Relaxed structures: P63/mmc Ti2AlN(0001) on 6H SiC(10-10)

6 cells of Ti2AlN(0001) on 1 of SiC(10-10), with [11-20] along [1-210]; the film is strained by +3.3% and −2.4% in the plane and −0.2% along its normal. The learned potential PET-MAD placed the film on the substrate, for up to three pairs of terminations. DFT then relaxed up to 6 Å on each side of the interface, with the rest of the substrate held and the rest of the film rigid, and the same atoms of each slab alone.

The interface (12 Al, 42 C, 12 N, 42 Si and 24 Ti atoms), relaxed in r2SCAN+rVV10:
132
Lattice="3.0743 0 0 0 15.0858 0 0 0 44.8" pbc="T T F"
Si 1.538 5.045 7.087
C 1.537 11.921 7.11
C 1.533 6.829 7.227
Si 1.532 10.199 7.356
Si 3.07 7.479 7.909
C 3.07 9.378 7.943
C 0.001 1.846 8.122
Si 3.073 0.132 8.247
Si 1.537 2.516 8.821
Si 1.536 12.536 8.819
C 1.537 14.413 8.849
C 1.538 4.379 8.89
Si 0.001 5.031 9.755
C 3.073 6.912 9.766
Si 3.073 10.065 9.782
C 3.074 11.944 9.759
Si 1.535 7.527 10.636
C 1.536 9.428 10.64
Si 1.537 0.032 10.679
C 1.537 1.903 10.669
Si 3.074 2.523 11.532
C 0.001 4.409 11.539
Si 3.074 12.567 11.53
C 3.074 14.45 11.529
Si 1.537 5.031 12.422
C 1.537 6.916 12.422
Si 1.537 10.062 12.422
C 1.537 11.948 12.422
Si 0 0.004 13.309
C 0 1.895 13.309
Si 0 7.547 13.309
C 0 9.438 13.309
Si 1.537 2.519 14.197
C 1.537 4.405 14.197
Si 1.537 12.574 14.197
C 1.537 14.459 14.197
Si 0 5.031 15.084
C 0 6.916 15.084
Si 0 10.062 15.084
C 0 11.948 15.084
Si 1.537 0.004 15.972
C 1.537 1.895 15.972
Si 1.537 7.547 15.972
C 1.537 9.438 15.972
Si 0 2.519 16.859
C 0 4.405 16.859
Si 0 12.574 16.859
C 0 14.459 16.859
Si 1.537 5.031 17.747
C 1.537 6.916 17.747
Si 1.537 10.062 17.747
C 1.537 11.948 17.747
Si 0 0.004 18.634
C 0 1.895 18.634
Si 0 7.547 18.634
C 0 9.438 18.634
Si 1.537 2.519 19.521
C 1.537 4.405 19.521
Si 1.537 12.574 19.521
C 1.537 14.459 19.521
Si 0 5.048 20.431
C 0 6.928 20.436
C 0 11.933 20.385
Si 0 10.037 20.457
C 1.537 1.895 21.249
Si 1.537 0.007 21.289
Si 1.537 7.544 21.352
C 1.537 9.432 21.394
Si 0 2.554 22.076
Si 0 12.559 22.124
C 0 4.423 22.231
C 0 14.445 22.191
C 1.537 11.931 22.987
Si 1.537 5.017 23.192
C 1.537 6.905 23.154
Si 1.537 10.026 23.251
C 0 1.88 23.769
Si 0 0.036 23.951
Si 0 7.534 24.09
C 0 9.458 24.199
Si 1.537 2.506 24.623
Si 1.537 12.651 24.656
C 1.537 14.553 24.931
C 1.537 4.347 24.98
Ti 1.536 6.084 26.307
Ti 3.073 8.6 26.44
Ti 3.074 3.623 26.453
Ti 1.536 11.08 26.512
Ti 3.074 13.656 26.482
Ti 1.536 1.029 26.694
N 3.074 5.292 27.544
N 1.536 7.788 27.563
N 3.073 10.286 27.617
N 3.073 0.219 27.746
N 1.536 2.77 27.731
N 1.536 12.765 27.688
Ti 3.073 6.962 28.723
Ti 1.536 4.484 28.757
Ti 1.536 9.449 28.772
Ti 3.073 11.963 28.809
Ti 1.536 14.448 28.85
Ti 3.074 1.941 28.855
Al 1.536 1.129 31.029
Al 3.073 3.643 31.029
Al 1.536 6.158 31.029
Al 3.073 8.672 31.029
Al 1.536 11.186 31.029
Al 3.073 13.7 31.029
Ti 3.074 1.947 33.231
Ti 1.537 4.461 33.231
Ti 3.074 6.976 33.231
Ti 1.537 9.49 33.231
Ti 3.074 12.004 33.231
Ti 1.537 14.518 33.231
N 0.001 0.263 34.387
N 1.538 2.777 34.387
N 0.001 5.292 34.387
N 1.538 7.806 34.387
N 0.001 10.32 34.387
N 1.538 12.835 34.387
Ti 1.54 1.095 35.551
Ti 0.003 3.609 35.551
Ti 1.54 6.123 35.551
Ti 0.003 8.638 35.551
Ti 1.54 11.152 35.551
Ti 0.003 13.666 35.551
Al 0.009 1.9 37.778
Al 1.547 4.414 37.778
Al 0.009 6.928 37.778
Al 1.547 9.442 37.778
Al 0.009 11.957 37.778
Al 1.547 14.471 37.778

The strained slab of P63/mmc Ti2AlN(0001) alone (12 Al, 12 N and 24 Ti atoms), relaxed in r2SCAN+rVV10:
48
Lattice="3.0743 0 0 0 15.0858 0 0 0 25.6" pbc="T T F"
Ti 1.536 1.058 7.168
Ti 3.073 3.573 7.168
Ti 1.535 6.087 7.168
Ti 3.073 8.601 7.169
Ti 1.535 11.116 7.169
Ti 3.073 13.63 7.169
N 3.073 0.225 8.29
N 1.535 2.739 8.29
N 3.073 5.253 8.29
N 1.535 7.767 8.29
N 3.073 10.282 8.29
N 1.535 12.796 8.29
Ti 3.073 1.902 9.446
Ti 1.536 4.417 9.446
Ti 3.073 6.931 9.446
Ti 1.535 9.445 9.446
Ti 3.073 11.96 9.446
Ti 1.535 14.474 9.446
Al 1.536 1.106 11.683
Al 3.073 3.62 11.683
Al 1.536 6.135 11.683
Al 3.073 8.649 11.683
Al 1.536 11.163 11.683
Al 3.073 13.678 11.683
Ti 3.074 1.924 13.886
Ti 1.537 4.438 13.886
Ti 3.074 6.953 13.886
Ti 1.537 9.467 13.886
Ti 3.074 11.981 13.886
Ti 1.537 14.496 13.886
N 0.001 0.24 15.042
N 1.538 2.755 15.042
N 0.001 5.269 15.042
N 1.538 7.783 15.042
N 0.001 10.297 15.042
N 1.538 12.812 15.042
Ti 1.54 1.072 16.206
Ti 0.003 3.586 16.206
Ti 1.54 6.101 16.206
Ti 0.003 8.615 16.206
Ti 1.54 11.129 16.206
Ti 0.003 13.643 16.206
Al 0.009 1.877 18.432
Al 1.546 4.391 18.432
Al 0.009 6.905 18.432
Al 1.546 9.42 18.432
Al 0.009 11.934 18.432
Al 1.546 14.448 18.432

The interface (12 Al, 42 C, 12 N, 42 Si and 24 Ti atoms), relaxed in r2SCAN+rVV10:
132
Lattice="3.0743 0 0 0 15.0858 0 0 0 44.8" pbc="T T F"
C 1.539 1.813 6.944
Si 1.536 0.103 7.015
Si 0 2.552 7.586
C 0.001 14.342 7.597
Si 3.072 12.49 7.695
C 3.072 4.348 7.82
Si 1.535 5.103 8.433
C 1.536 11.892 8.566
C 1.534 6.904 8.687
Si 1.535 10.034 8.707
Si 3.071 7.5 9.404
Si 0.001 0.03 9.479
C 0.001 1.878 9.468
C 3.072 9.418 9.478
Si 1.538 2.534 10.324
C 1.538 4.403 10.348
C 1.538 14.433 10.32
Si 1.536 12.566 10.364
Si 0 5.029 11.207
C 3.074 11.932 11.226
C 3.074 6.921 11.252
Si 3.073 10.047 11.272
Si 1.537 0.019 12.123
C 1.537 1.891 12.119
Si 1.536 7.52 12.113
C 1.536 9.431 12.121
Si 0 2.519 13.005
C 0 4.405 13.005
Si 0 12.574 13.005
C 0 14.459 13.005
Si 1.537 5.031 13.893
C 1.537 6.916 13.893
Si 1.537 10.062 13.893
C 1.537 11.948 13.893
Si 0 0.004 14.78
C 0 1.895 14.78
Si 0 7.547 14.78
C 0 9.438 14.78
Si 1.537 2.519 15.668
C 1.537 4.405 15.668
Si 1.537 12.574 15.668
C 1.537 14.459 15.668
Si 0 5.031 16.555
C 0 6.916 16.555
Si 0 10.062 16.555
C 0 11.948 16.555
Si 1.537 0.004 17.442
C 1.537 1.895 17.442
Si 1.537 7.547 17.442
C 1.537 9.438 17.442
Si 0 2.519 18.33
C 0 4.405 18.33
Si 0 12.574 18.33
C 0 14.459 18.33
Si 1.537 5.031 19.217
C 1.537 6.916 19.217
Si 1.537 10.062 19.217
C 1.537 11.948 19.217
C 0 1.89 20.138
Si 0 7.545 20.055
C 0 9.431 20.06
Si 0 15.083 20.154
C 1.537 4.378 21.003
Si 1.537 12.601 21.006
Si 1.537 2.483 21.054
C 1.537 14.471 21.07
C 3.074 6.889 21.799
Si 0 10.093 21.789
Si 3.074 4.995 21.863
C 0 11.961 21.892
Si 1.537 7.548 22.608
C 1.537 9.437 22.619
C 1.537 1.862 22.874
Si 1.537 15.057 22.944
C 3.074 4.349 23.653
Si 0 12.618 23.694
Si 3.074 2.453 23.817
C 0 14.459 23.828
C 1.536 6.884 24.338
Si 1.537 10.135 24.325
Si 1.536 5.001 24.485
C 1.537 12.004 24.606
Si 3.074 7.625 25.056
C 3.074 9.531 25.201
Ti 1.535 1.216 26.272
Ti 3.073 13.636 26.251
Ti 3.073 3.789 26.407
Ti 1.536 6.308 26.722
Ti 1.536 11.117 26.699
Ti 3.073 8.713 27.155
N 3.073 0.327 27.387
N 1.536 2.835 27.536
N 1.535 12.925 27.602
N 3.073 5.351 27.813
N 3.073 10.49 27.999
N 1.536 7.86 28.121
Ti 3.073 1.993 28.695
Ti 1.535 14.655 28.652
Ti 1.536 4.444 28.86
Ti 3.073 12.216 28.898
Ti 3.073 6.948 29.098
Ti 1.536 9.648 29.131
Al 1.535 1.249 31.176
Al 3.072 3.764 31.176
Al 1.535 6.278 31.176
Al 3.072 8.792 31.176
Al 1.535 11.307 31.176
Al 3.072 13.821 31.176
Ti 3.073 2.067 33.379
Ti 1.536 4.582 33.379
Ti 3.073 7.096 33.379
Ti 1.536 9.61 33.379
Ti 3.073 12.124 33.379
Ti 1.536 14.639 33.379
N 0.001 0.383 34.535
N 1.538 2.898 34.535
N 0.001 5.412 34.535
N 1.538 7.926 34.535
N 0.001 10.441 34.535
N 1.538 12.955 34.535
Ti 1.539 1.215 35.699
Ti 0.002 3.729 35.699
Ti 1.539 6.244 35.699
Ti 0.002 8.758 35.699
Ti 1.539 11.272 35.699
Ti 0.002 13.787 35.699
Al 0.009 2.02 37.925
Al 1.546 4.534 37.925
Al 0.009 7.048 37.925
Al 1.546 9.563 37.925
Al 0.009 12.077 37.925
Al 1.546 14.591 37.925

The interface (12 Al, 42 C, 12 N, 42 Si and 24 Ti atoms), relaxed in r2SCAN+rVV10:
132
Lattice="3.0743 0 0 0 15.0858 0 0 0 44.8" pbc="T T F"
Si 3.066 12.787 6.708
C 1.531 11.799 7.283
Si 1.53 9.98 7.529
C 1.536 5.955 8.03
C 3.067 9.108 8.002
Si 0.001 0.016 8.237
C 3.073 1.814 8.235
Si 3.071 7.008 8.258
Si 1.535 2.582 8.84
C 1.535 4.7 8.951
Si 1.537 12.525 9.122
C 1.538 14.396 9.063
Si 3.073 5.052 10.038
Si 3.074 9.995 9.999
C 0 11.881 9.963
C 0.001 6.914 10.115
Si 1.538 0.061 10.835
C 1.538 1.963 10.791
Si 1.537 7.526 10.912
C 1.537 9.413 10.852
Si 0 2.513 11.717
C 0.001 14.475 11.726
C 0 4.388 11.771
Si 0 12.585 11.763
Si 1.537 5.031 12.646
C 1.537 6.916 12.646
Si 1.537 10.062 12.646
C 1.537 11.948 12.646
Si 0 0.004 13.533
C 0 1.895 13.533
Si 0 7.547 13.533
C 0 9.438 13.533
Si 1.537 2.519 14.421
C 1.537 4.405 14.421
Si 1.537 12.574 14.421
C 1.537 14.459 14.421
Si 0 5.031 15.308
C 0 6.916 15.308
Si 0 10.062 15.308
C 0 11.948 15.308
Si 1.537 0.004 16.196
C 1.537 1.895 16.196
Si 1.537 7.547 16.196
C 1.537 9.438 16.196
Si 0 2.519 17.083
C 0 4.405 17.083
Si 0 12.574 17.083
C 0 14.459 17.083
Si 1.537 5.031 17.971
C 1.537 6.916 17.971
Si 1.537 10.062 17.971
C 1.537 11.948 17.971
Si 0 0.004 18.858
C 0 1.895 18.858
Si 0 7.547 18.858
C 0 9.438 18.858
Si 1.537 2.519 19.746
C 1.537 4.405 19.746
Si 1.537 12.574 19.746
C 1.537 14.459 19.746
Si 0 5.047 20.589
C 0 6.919 20.584
Si 0 10.094 20.689
C 0 11.966 20.679
Si 1.537 7.584 21.421
C 1.537 1.863 21.481
C 1.537 9.439 21.6
Si 1.537 15.035 21.556
Si 0 2.499 22.314
C 0 4.393 22.349
C 3.074 14.422 22.478
Si 0 12.504 22.586
C 1.537 6.934 23.132
Si 1.537 5.051 23.172
C 1.537 11.856 23.415
Si 1.537 10.046 23.49
Si 0 7.546 24.009
C 0 1.911 24.055
Si 0 15.065 24.259
C 0 9.367 24.502
Si 1.537 2.498 24.939
C 1.537 4.517 25.043
C 1.537 14.563 25.257
Si 0 5.646 25.363
Ti 1.537 10.505 26.328
Ti 0 13.355 26.472
Ti 0 7.982 26.681
Ti 1.537 0.707 26.985
Ti 0 3.117 27.087
Ti 1.537 5.533 27.229
N 1.537 12.318 27.562
N 0 9.809 27.67
N 1.537 7.32 28.039
N 0 14.83 27.951
N 1.537 2.31 28.237
N 0 4.754 28.33
Ti 0 11.517 28.758
Ti 1.537 9.072 28.971
Ti 1.537 13.922 29.045
Ti 0 1.387 29.271
Ti 0 6.557 29.274
Ti 1.537 3.944 29.38
Al 1.537 0.656 31.41
Al 0 3.171 31.41
Al 1.537 5.685 31.41
Al 0 8.199 31.41
Al 1.537 10.714 31.41
Al 0 13.228 31.41
Ti 0.001 1.474 33.613
Ti 1.538 3.989 33.613
Ti 0.001 6.503 33.613
Ti 1.538 9.017 33.613
Ti 0.001 11.532 33.613
Ti 1.538 14.046 33.613
N 1.54 2.305 34.769
N 0.002 4.819 34.769
N 1.54 7.333 34.769
N 0.002 9.848 34.769
N 1.54 12.362 34.769
N 0.002 14.876 34.769
Ti 1.541 0.622 35.933
Ti 0.004 3.137 35.933
Ti 1.541 5.651 35.933
Ti 0.004 8.165 35.933
Ti 1.541 10.68 35.933
Ti 0.004 13.194 35.933
Al 0.011 1.427 38.159
Al 1.548 3.941 38.159
Al 0.011 6.456 38.159
Al 1.548 8.97 38.159
Al 0.011 11.484 38.159
Al 1.548 13.998 38.159
